Relaxed structures from a DFT study of interstitial H near the interface of amorphous HfO2 on amorphous In3GaZn2O8

They can include metastable forms and reference structures, such as a clean host or a free molecule. Learned potentials proposed many of the starting structures, and made any amorphous part.

A periodic cell (Ga10HHf40In30O160Zn20, charge -1), relaxed in r2SCAN:
261
Lattice="11 0 0 0 11 0 0 0 26.6804" pbc="T T T"
O 4.346 5.734 0.321
In 1.722 9.247 0.258
O 5.06 0.008 0.506
Ga 0.837 4.082 0.737
O 3.472 8.257 0.716
O 10.502 5.389 0.904
In 9.621 1.835 0.953
Zn 5.074 1.874 1.079
O 0.401 7.782 1.119
O 7.004 5.299 1.428
Zn 6.904 7.39 1.417
O 7.412 9.657 1.472
O 8.851 7.34 1.574
In 9.609 9.387 1.792
O 0.584 2.611 1.909
In 4.861 9.506 1.95
O 0.698 10.209 1.894
In 1.876 0.95 1.985
O 1.94 5.054 1.967
In 3.656 6.502 2.101
Zn 7.223 0.418 2.287
In 8.883 5.263 2.342
O 3.569 2.155 2.405
Ga 0.731 6.454 2.4
O 9.233 0.402 2.477
O 6.43 2.277 2.506
Zn 5.93 4.119 2.464
O 5.381 7.606 2.743
O 9.14 3.195 2.759
O 3.123 10.405 2.925
Zn 3.027 3.793 3.282
O 2.114 7.341 3.284
O 4.595 5.02 3.46
O 5.78 10.711 3.526
O 10.505 5.926 3.658
In 1.529 9.248 3.705
Zn 4.239 0.853 3.828
O 10.261 9.087 3.882
Zn 7.746 2.445 3.983
In 10.991 3.377 3.983
O 7.889 5.617 4.238
O 0.682 1.268 4.255
In 9.932 0.12 4.526
In 5.772 6.593 4.652
In 9.237 7.373 4.674
O 1.851 3.958 4.765
O 7.285 8.114 4.813
O 8 0.707 4.942
In 6.636 9.951 5.312
O 3.489 1.351 5.471
O 9.792 3.676 5.634
O 3.839 6.935 5.646
O 7.05 3.1 5.692
O 1.835 9.296 5.756
Ga 8.075 4.66 5.872
In 1.534 1.151 6.226
In 2.612 5.288 6.185
O 4.733 9.721 6.3
O 6.312 5.535 6.353
O 10.652 0.037 6.52
O 9.888 7.934 6.55
Ga 3.352 8.478 6.524
Ga 4.251 0.419 6.894
Zn 5.479 3.587 6.861
In 7.612 1.422 7.002
Zn 0.314 9.16 6.993
O 7.472 10.342 7.173
O 5.549 1.574 7.41
O 1.014 5.576 7.422
O 3.802 4.244 7.47
O 8.808 5.314 7.468
In 10.611 3.999 7.642
O 2.718 0.302 7.87
O 0.86 2.266 7.904
Ga 9.113 7.073 7.949
O 9.076 2.351 8.088
Zn 6.332 6.096 8.164
O 2.849 8.093 8.256
In 10.314 0.573 8.568
O 6.294 4.067 8.738
O 7.499 7.609 8.698
O 0.526 9.763 8.855
Zn 1.455 6.727 8.963
In 7.026 9.738 9.098
O 10.409 7.053 9.262
Zn 2.125 1.947 9.356
Zn 5.415 1.319 9.455
In 4.293 4.471 9.533
In 2.658 9.818 9.51
O 7.277 1.025 9.605
O 4.916 10.375 9.575
In 8.057 3.527 9.655
O 9.089 10.016 9.722
O 10.171 4.269 9.75
O 5.246 6.433 9.794
O 3.982 2.459 9.874
O 2.631 5.636 10.226
Ga 10.529 8.805 10.263
O 10.463 1.188 10.513
O 2.316 0.473 10.727
O 1.343 7.986 10.702
Ga 9.808 5.926 10.758
O 8.024 5.333 10.857
In 7.01 7.087 10.978
In 3.735 7.219 11.056
O 6.632 9.111 11.149
In 8.524 0.58 11.227
O 1.674 2.968 11.203
O 9.19 7.681 11.342
In 10.615 3.056 11.522
O 8.5 2.727 11.562
O 3.521 9.166 11.604
Ga 5.134 10.144 11.569
Zn 0.78 0.4 11.868
In 3.567 1.932 11.936
O 4.062 4.092 12.114
In 2.032 4.798 12.125
O 10.855 9.693 12.09
O 5.44 0.92 12.161
O 10.862 5.238 12.174
O 5.37 6.826 12.502
In 1.359 8.338 12.788
O 8.15 10.672 13.036
O 10.768 1.551 13.134
In 9.159 8.781 13.117
O 2.602 6.597 13.197
Zn 7.99 3.455 13.261
Ga 4.972 5.181 13.251
O 2.567 0.984 13.553
O 5.223 9.913 13.637
H 7.628 1.952 13.821
O 6.416 4.303 13.851
O 10.72 7.484 13.882
Zn 5.87 8.107 13.946
O 1.206 3.92 13.977
O 7.713 7.715 14.08
Hf 6.449 0.472 14.247
Zn 3.404 10.379 14.319
O 9.197 4.485 14.427
Hf 10.929 5.552 14.365
Zn 9.7 0.71 14.611
Hf 1.137 2.009 14.688
O 2.24 8.782 14.689
O 4.285 5.309 15.01
O 5.173 1.956 15.09
Hf 3.128 6.994 15.35
O 0.454 10.93 15.357
O 8.108 0.222 15.492
Zn 8.236 6.681 15.548
O 4.894 8.002 15.65
O 10.394 2.365 15.692
Hf 5.785 3.905 15.759
O 1.458 5.928 15.821
O 2.429 2.376 16.223
O 9.958 5.93 16.25
O 5.836 10.802 16.21
O 3.102 10.733 16.281
O 7.456 2.764 16.392
Hf 9.239 3.826 16.447
O 6.934 5.432 16.416
Hf 1.352 9.748 16.637
Hf 4.333 1.215 16.837
O 7.635 7.935 17.057
Hf 5.815 8.943 17.184
Hf 7.786 0.895 17.339
O 2.512 7.824 17.303
O 4.618 3.432 17.358
O 10.796 8.28 17.366
O 0.134 4.105 17.59
Hf 0.621 6.403 17.634
O 9.497 10.678 17.702
Hf 2.029 3.316 17.907
O 8.615 4.637 18.236
O 5.931 1.279 18.334
O 9.245 2.075 18.266
Hf 9.045 8.802 18.331
Hf 7.067 6.02 18.359
O 5.298 7.392 18.413
O 4.487 9.896 18.53
O 7.225 10.025 18.527
O 1.293 10.669 18.469
O 3.357 1.877 18.677
O 2.174 5.193 18.71
O 0.897 2.139 19.131
Hf 10.493 0.562 19.239
Hf 3.578 8.145 19.322
Hf 5.231 3.001 19.436
Hf 10.049 3.674 19.436
O 5.966 4.825 19.37
O 10.672 5.869 19.507
O 8.342 7.188 19.498
O 1.471 7.722 19.748
O 10.009 9.465 20.014
Hf 5.904 10.703 20.036
Hf 2.504 0.661 20.08
O 6.822 2.448 20.511
Hf 1.523 5.783 20.629
O 3.619 6.59 20.642
O 4.518 1.04 20.73
O 9.828 1.94 20.723
O 2.727 9.696 20.727
O 8.727 4.499 20.752
O 5.109 9.05 20.927
O 0.644 0.176 21.012
O 0.494 3.993 21.042
O 4.267 3.688 21.131
Hf 9.295 6.351 21.138
Hf 0.703 9.07 21.191
O 7.348 10.68 21.382
O 2.302 1.917 21.713
O 0.098 6.978 21.892
Hf 7.486 3.485 21.996
Hf 0.326 2.147 22.078
O 8.03 7.619 22.094
Hf 4.394 5.495 22.189
O 6.408 5.206 22.38
O 2.263 5.64 22.528
Hf 4.148 2.148 22.642
Hf 3.912 9.13 22.575
Hf 8.208 9.534 22.658
O 1.965 8.56 22.823
O 10.221 9.401 22.804
O 4.189 0.03 23.112
O 8.852 5.374 23.095
O 6.184 2.362 23.259
O 8.891 2.614 23.287
O 4.8 7.36 23.273
O 4.036 4.059 23.613
O 0.606 0.671 23.729
O 0.435 3.249 23.815
Hf 7.255 6.593 23.798
Hf 1.35 6.865 23.817
O 7.267 8.657 24.26
O 8.612 10.924 24.255
Hf 9.725 4.203 24.54
O 3.214 1.84 24.554
Hf 7.52 1.711 24.683
Hf 10.504 10.249 24.691
O 6.13 0.191 24.919
O 10.93 5.907 24.903
O 3.746 9.197 24.856
O 5.759 5.787 24.997
O 2.801 6.299 25.05
O 0.581 8.502 25.238
Hf 4.123 0.118 25.253
Hf 1.174 1.891 25.27
O 8.052 3.511 25.505
O 8.395 6.279 25.496
Hf 3.868 4.307 25.584
Hf 4.485 7.376 25.582
Hf 7.278 9.893 26.074
O 10.839 0.569 26.204
O 10.603 3.122 26.198
O 9.286 9.152 26.216
O 5.302 3.136 26.338
O 2.174 3.508 26.278
Zn 6.762 4.69 26.305
Hf 10.027 7.112 26.35
O 2.381 0.309 26.501
O 7.925 0.963 26.642
O 6.04 8.288 26.553

A periodic cell (Ga10HHf40In30O160Zn20, charge -1), relaxed in r2SCAN:
261
Lattice="11 0 0 0 11 0 0 0 26.6804" pbc="T T T"
O 4.355 5.716 0.321
In 1.73 9.24 0.255
O 5.056 0 0.519
Ga 0.853 4.068 0.737
O 3.475 8.245 0.732
In 9.634 1.821 0.949
O 10.529 5.386 0.91
Zn 5.075 1.871 1.068
O 0.409 7.78 1.126
O 7.01 5.292 1.433
Zn 6.923 7.387 1.409
O 7.428 9.629 1.473
O 8.869 7.332 1.591
In 9.637 9.38 1.798
O 0.6 2.602 1.914
O 0.731 10.194 1.919
In 1.895 0.939 2
O 1.954 5.033 1.984
In 4.872 9.497 1.956
In 3.672 6.488 2.096
Zn 7.235 0.406 2.239
In 8.901 5.256 2.328
O 3.583 2.154 2.41
Ga 0.75 6.447 2.397
O 9.252 0.394 2.487
O 6.43 2.262 2.506
Zn 5.944 4.108 2.472
O 9.156 3.189 2.751
O 5.398 7.599 2.751
O 3.153 10.401 2.96
Zn 3.041 3.787 3.3
O 2.138 7.317 3.297
O 4.608 5.014 3.469
O 5.82 10.7 3.535
O 10.54 5.901 3.666
In 1.578 9.227 3.74
Zn 4.289 0.861 3.817
Zn 7.778 2.393 3.949
O 10.302 9.084 3.893
In 0.01 3.391 3.968
O 7.929 5.634 4.21
O 0.726 1.282 4.259
In 9.991 0.119 4.537
In 5.792 6.6 4.637
In 9.275 7.371 4.676
O 1.877 3.917 4.812
O 7.317 8.104 4.872
O 8.054 0.687 4.962
In 6.676 9.955 5.328
O 3.556 1.377 5.467
O 7.095 3.088 5.644
O 9.83 3.656 5.639
O 3.884 6.916 5.723
Ga 8.125 4.65 5.818
O 1.898 9.213 5.799
In 1.59 1.282 6.228
In 2.633 5.276 6.208
O 6.347 5.501 6.291
O 4.779 9.718 6.347
O 10.741 0.083 6.539
O 9.956 7.995 6.532
Ga 3.413 8.459 6.607
Zn 5.534 3.591 6.791
Ga 4.298 0.436 6.89
In 7.654 1.453 6.987
Zn 0.374 9.215 7.006
O 7.489 10.379 7.207
O 5.59 1.596 7.436
O 3.851 4.192 7.44
O 8.873 5.392 7.369
O 1.074 5.551 7.507
In 10.589 4.019 7.68
O 2.75 0.335 7.84
O 0.902 2.329 7.936
Ga 9.202 7.118 7.92
O 9.119 2.344 8.09
Zn 6.484 6.124 8.062
O 2.941 8.103 8.39
In 10.378 0.613 8.589
O 6.453 4.113 8.645
O 7.601 7.624 8.707
O 0.562 9.764 8.902
Zn 1.471 6.684 9.051
In 7.061 9.742 9.109
O 10.447 7.056 9.272
Zn 2.117 2.119 9.442
In 4.453 4.497 9.437
Zn 5.413 1.373 9.477
In 2.691 9.943 9.487
O 5.332 6.532 9.609
O 4.977 10.438 9.583
O 7.298 1.216 9.713
O 9.1 10.076 9.725
In 8.039 3.395 9.756
O 10.061 4.285 9.785
O 4.008 2.537 9.971
O 2.792 5.565 10.312
Ga 10.544 8.815 10.285
O 10.476 1.253 10.534
O 2.303 0.545 10.727
Ga 9.835 5.951 10.784
In 3.772 7.333 10.754
O 1.342 7.87 10.784
In 7.002 7.08 10.952
H 5.703 4.321 11.093
O 8.042 5.311 11.146
O 6.624 9.095 11.133
O 1.636 3.037 11.202
In 8.586 0.614 11.264
O 9.17 7.708 11.3
O 3.524 9.19 11.533
Ga 5.145 10.14 11.581
In 10.621 3.082 11.656
O 8.503 2.742 11.758
Zn 0.795 0.391 11.918
In 3.517 1.902 12.021
O 10.832 9.688 12.063
O 5.414 0.895 12.234
In 2.061 4.813 12.222
O 10.868 5.282 12.189
O 5.218 6.694 12.378
Ga 5.257 4.803 12.549
O 3.774 3.815 12.84
Zn 8.151 4.278 12.91
In 1.3 8.313 12.855
O 8.042 10.704 13.011
In 9.063 8.8 13.094
O 10.728 1.486 13.167
O 2.196 6.482 13.517
O 2.46 0.884 13.557
O 5.181 9.816 13.642
O 6.46 4.212 13.754
O 7.609 7.624 13.947
Zn 5.723 7.897 13.906
O 1.047 3.873 13.989
O 10.592 7.577 13.95
Hf 6.321 0.392 14.223
O 9.227 4.656 14.431
Hf 0.024 5.657 14.438
Zn 3.36 10.329 14.373
Zn 9.704 0.699 14.695
Hf 1.094 2.008 14.73
O 2.187 8.786 14.74
O 5.17 1.938 15.028
O 4.298 5.353 15.282
O 8.027 0.309 15.408
Hf 3.103 6.897 15.431
O 0.406 10.941 15.416
Zn 8.25 6.705 15.48
Hf 5.694 3.98 15.644
O 4.837 8.03 15.631
O 10.33 2.388 15.703
O 1.452 5.827 15.989
O 2.422 2.424 16.215
O 5.776 10.774 16.173
O 7.459 2.748 16.335
O 7.012 5.372 16.349
O 9.96 5.991 16.305
O 3.058 10.775 16.314
Hf 9.162 3.882 16.418
Hf 1.333 9.733 16.647
Hf 4.329 1.256 16.815
O 7.602 7.926 17
Hf 5.769 8.921 17.168
Hf 7.751 0.93 17.31
O 4.728 3.352 17.334
O 2.489 7.822 17.358
O 10.775 8.303 17.388
O 0.051 4.079 17.626
Hf 0.569 6.426 17.715
O 9.444 10.67 17.669
Hf 1.932 3.314 17.913
O 5.914 1.241 18.328
O 9.173 2.033 18.319
O 8.566 4.601 18.251
Hf 7.035 5.993 18.307
Hf 8.988 8.796 18.31
O 5.263 7.359 18.385
O 4.456 9.86 18.538
O 7.183 9.991 18.507
O 1.257 10.647 18.488
O 3.318 1.904 18.67
O 2.137 5.145 18.764
O 0.84 2.104 19.133
Hf 10.438 0.526 19.245
Hf 3.539 8.111 19.303
Hf 5.213 2.991 19.409
Hf 9.992 3.634 19.446
O 5.938 4.825 19.359
O 10.627 5.838 19.54
O 8.301 7.159 19.464
O 1.416 7.679 19.747
O 9.964 9.447 20.004
Hf 5.881 10.675 20.023
Hf 2.475 0.638 20.05
O 6.793 2.435 20.506
O 4.491 1.013 20.712
O 9.794 1.901 20.749
Hf 1.485 5.745 20.661
O 3.582 6.579 20.656
O 2.7 9.662 20.714
O 8.698 4.481 20.777
O 5.1 9.031 20.939
O 0.622 0.148 21.011
O 4.258 3.671 21.128
O 0.463 3.955 21.054
Hf 9.254 6.34 21.13
Hf 0.675 9.046 21.183
O 7.333 10.67 21.369
O 2.284 1.889 21.698
O 0.061 6.954 21.908
Hf 7.448 3.459 21.997
Hf 0.31 2.113 22.073
O 7.996 7.616 22.086
Hf 4.38 5.473 22.179
O 6.393 5.195 22.382
O 2.244 5.613 22.548
Hf 4.127 2.122 22.621
Hf 3.891 9.11 22.559
Hf 8.184 9.53 22.654
O 1.938 8.541 22.816
O 10.196 9.392 22.803
O 4.184 0.005 23.11
O 8.839 5.376 23.114
O 6.162 2.339 23.271
O 8.857 2.605 23.3
O 4.774 7.348 23.284
O 4.024 4.039 23.607
O 0.602 0.646 23.734
O 0.418 3.219 23.815
Hf 7.247 6.584 23.8
Hf 1.338 6.851 23.823
O 7.258 8.646 24.265
O 8.596 10.917 24.267
O 3.2 1.816 24.543
Hf 9.718 4.182 24.535
Hf 7.498 1.708 24.7
Hf 10.492 10.233 24.688
O 6.122 0.173 24.932
O 10.918 5.889 24.907
O 3.716 9.184 24.871
O 5.751 5.773 24.994
O 2.789 6.287 25.067
Hf 4.117 0.103 25.248
O 0.573 8.487 25.243
Hf 1.172 1.874 25.269
O 8.059 3.499 25.532
O 8.38 6.29 25.518
Hf 3.874 4.294 25.574
Hf 4.475 7.366 25.576
Hf 7.28 9.873 26.071
O 10.836 0.551 26.208
O 10.611 3.114 26.205
O 9.288 9.14 26.223
O 5.314 3.115 26.316
O 2.184 3.492 26.275
Zn 6.766 4.694 26.306
Hf 10.03 7.102 26.35
O 2.383 0.303 26.512
O 6.031 8.279 26.559
O 7.915 0.948 26.668

A periodic cell (Ga10HHf40In30O160Zn20, net moment 1 μB), relaxed in r2SCAN:
261
Lattice="11 0 0 0 11 0 0 0 26.6804" pbc="T T T"
O 4.358 5.748 0.32
In 1.729 9.255 0.256
O 5.077 0.007 0.496
Ga 0.841 4.084 0.734
O 3.482 8.271 0.717
In 9.63 1.834 0.936
O 10.504 5.389 0.887
Zn 5.071 1.868 1.082
O 0.42 7.775 1.115
O 7.008 5.306 1.419
Zn 6.91 7.395 1.412
O 7.413 9.665 1.476
O 8.859 7.345 1.573
In 9.62 9.387 1.781
O 0.598 2.608 1.903
O 0.708 10.207 1.893
In 1.889 0.95 1.99
O 1.95 5.065 1.953
In 4.86 9.522 1.956
In 3.658 6.519 2.095
Zn 7.229 0.41 2.314
In 8.891 5.257 2.322
O 3.586 2.147 2.438
Zn 5.919 4.123 2.44
Ga 0.74 6.455 2.404
O 9.249 0.402 2.452
O 6.445 2.281 2.467
O 9.162 3.195 2.74
O 5.388 7.621 2.74
O 3.129 10.412 2.953
Zn 3.028 3.807 3.26
O 2.119 7.335 3.311
O 4.597 5.034 3.455
O 5.765 10.715 3.546
O 10.511 5.907 3.649
In 1.535 9.247 3.709
Zn 4.223 0.86 3.881
Zn 7.751 2.472 3.92
O 10.272 9.076 3.886
In 0.005 3.365 3.975
O 7.894 5.61 4.228
O 0.721 1.257 4.271
In 9.955 0.123 4.483
In 5.762 6.593 4.63
In 9.231 7.367 4.635
O 1.855 3.97 4.749
O 7.997 0.691 4.862
O 7.282 8.096 4.86
In 6.616 9.932 5.31
O 3.549 1.302 5.583
O 7.005 3.115 5.63
O 9.774 3.664 5.626
O 3.84 6.958 5.687
O 1.837 9.373 5.789
Ga 8.067 4.652 5.851
In 1.57 0.993 6.235
In 2.592 5.304 6.152
O 6.325 5.547 6.337
O 4.779 9.701 6.442
Ga 3.341 8.505 6.549
O 10.615 10.998 6.512
O 9.89 7.816 6.558
In 7.637 1.432 6.821
Zn 5.454 3.602 6.842
Ga 4.322 0.416 7.036
Zn 0.244 9.131 6.957
O 7.482 10.37 7.186
O 0.992 5.51 7.436
O 5.634 1.608 7.498
O 3.777 4.261 7.461
In 10.642 3.906 7.602
O 8.779 5.157 7.561
O 0.842 2.169 7.915
Ga 9.136 6.935 7.942
O 2.754 0.251 7.969
O 9.042 2.279 8.032
Zn 6.169 6.148 8.112
O 2.796 8.086 8.274
In 10.281 0.58 8.556
O 6.217 4.177 8.731
O 7.524 7.473 8.731
Zn 1.451 6.696 8.932
O 0.409 9.737 8.864
In 6.983 9.536 9.008
Zn 2.138 1.907 9.348
O 10.412 6.983 9.291
In 8.047 3.63 9.437
Zn 5.573 1.45 9.512
In 4.222 4.467 9.526
In 2.531 9.759 9.556
O 5.17 10.521 9.592
O 8.952 10.056 9.694
O 10.064 4.2 9.832
O 5.2 6.465 9.813
O 3.973 2.44 9.886
O 7.31 1.801 10.205
O 2.579 5.646 10.24
Ga 10.458 8.777 10.258
O 10.334 1.22 10.543
O 2.262 0.443 10.749
O 1.312 8.051 10.739
Ga 9.817 5.895 10.8
In 6.954 7.002 11
In 3.693 7.194 11.13
O 1.603 2.946 11.198
O 8.003 5.192 11.159
O 6.657 9.038 11.154
In 8.515 0.454 11.257
O 9.136 7.63 11.313
O 3.588 9.191 11.488
Ga 5.2 10.138 11.538
In 10.547 3.014 11.642
H 7.724 2.575 11.723
Zn 0.722 0.382 11.846
In 3.538 1.913 11.926
O 4.011 4.072 12.105
In 1.988 4.77 12.121
O 10.717 9.698 12.052
O 10.821 5.217 12.222
O 5.42 0.895 12.254
O 8.47 2.601 12.366
O 5.342 6.756 12.534
In 1.293 8.373 12.814
Zn 8.046 4.442 13.016
In 9.073 8.748 13.106
O 8.023 10.627 13.053
O 10.846 1.5 13.171
O 2.539 6.602 13.189
Ga 4.917 5.108 13.283
O 2.624 1.009 13.589
O 5.214 9.846 13.664
O 6.368 4.159 13.812
O 10.683 7.521 13.895
O 1.22 3.945 13.992
O 7.696 7.561 14.017
Zn 5.867 8.039 13.979
Hf 6.355 0.436 14.22
Zn 3.401 10.38 14.336
Hf 0.001 5.62 14.439
O 9.204 4.678 14.495
Zn 9.779 0.759 14.691
Hf 1.2 2.037 14.714
O 2.239 8.794 14.665
O 4.284 5.317 15.026
O 5.209 1.957 15.107
O 8.078 0.475 15.392
Hf 3.143 7.024 15.366
O 0.488 10.972 15.394
Zn 8.297 6.708 15.595
O 10.438 2.453 15.668
O 4.907 7.995 15.676
Hf 5.816 3.922 15.79
O 1.504 5.943 15.87
O 2.474 2.396 16.244
O 5.855 10.777 16.171
O 10.029 5.995 16.317
O 3.125 10.737 16.286
O 7.488 2.841 16.392
O 6.928 5.483 16.411
Hf 9.271 3.883 16.472
Hf 1.37 9.768 16.681
Hf 4.344 1.224 16.855
O 7.66 7.985 17.026
Hf 5.825 8.961 17.204
Hf 7.8 0.951 17.322
O 2.529 7.866 17.292
O 4.651 3.442 17.363
O 10.824 8.332 17.383
O 0.159 4.128 17.612
Hf 0.668 6.462 17.698
O 9.491 10.718 17.659
Hf 2.043 3.344 17.929
O 9.257 2.113 18.244
O 8.631 4.674 18.238
O 5.954 1.3 18.311
Hf 9.053 8.838 18.331
Hf 7.076 6.046 18.371
O 5.325 7.415 18.436
O 4.504 9.93 18.524
O 7.237 10.054 18.519
O 1.303 10.699 18.476
O 3.375 1.894 18.682
O 2.209 5.21 18.735
O 0.913 2.156 19.135
Hf 10.497 0.589 19.234
Hf 5.247 3.019 19.449
Hf 10.069 3.702 19.449
O 5.987 4.842 19.372
Hf 3.612 8.174 19.367
O 10.691 5.891 19.515
O 8.362 7.22 19.487
O 1.49 7.733 19.726
O 10.023 9.512 19.993
Hf 5.918 10.727 20.04
Hf 2.513 0.69 20.096
O 6.843 2.455 20.497
O 4.533 1.062 20.728
O 9.836 1.961 20.707
O 8.731 4.523 20.742
Hf 1.541 5.797 20.655
O 3.633 6.616 20.669
O 2.73 9.719 20.727
O 5.104 9.066 20.911
O 0.648 0.198 21.008
O 0.504 4.011 21.045
O 4.284 3.708 21.135
Hf 9.306 6.37 21.148
Hf 0.712 9.091 21.192
O 7.354 10.687 21.382
O 2.308 1.939 21.719
O 0.116 6.997 21.884
Hf 7.501 3.496 21.993
Hf 0.325 2.155 22.09
O 8.033 7.63 22.086
Hf 4.412 5.509 22.216
O 6.424 5.214 22.381
O 2.274 5.65 22.543
Hf 3.92 9.142 22.588
Hf 4.16 2.164 22.651
Hf 8.219 9.543 22.66
O 1.975 8.576 22.816
O 10.235 9.409 22.788
O 4.199 0.042 23.105
O 8.872 5.389 23.085
O 6.2 2.37 23.243
O 8.916 2.625 23.267
O 4.821 7.378 23.273
O 4.049 4.066 23.621
O 0.614 0.682 23.72
O 0.453 3.262 23.813
Hf 7.269 6.603 23.804
Hf 1.363 6.882 23.832
O 8.633 10.935 24.237
O 7.287 8.665 24.259
Hf 9.739 4.213 24.538
O 3.225 1.847 24.551
Hf 7.538 1.71 24.669
Hf 10.516 10.256 24.688
O 3.757 9.205 24.848
O 6.143 0.196 24.905
O 10.942 5.916 24.898
O 5.768 5.795 24.992
O 2.813 6.314 25.053
O 0.592 8.509 25.232
Hf 4.136 0.127 25.253
Hf 1.188 1.896 25.27
O 8.055 3.518 25.48
O 8.41 6.277 25.491
Hf 3.873 4.319 25.594
Hf 4.501 7.388 25.587
Hf 7.285 9.906 26.078
O 10.858 0.566 26.196
O 10.611 3.121 26.187
O 9.294 9.157 26.21
O 5.298 3.146 26.349
O 2.18 3.514 26.276
Zn 6.768 4.686 26.299
Hf 10.038 7.116 26.349
O 2.397 0.318 26.501
O 6.057 8.293 26.544
O 7.943 0.965 26.615
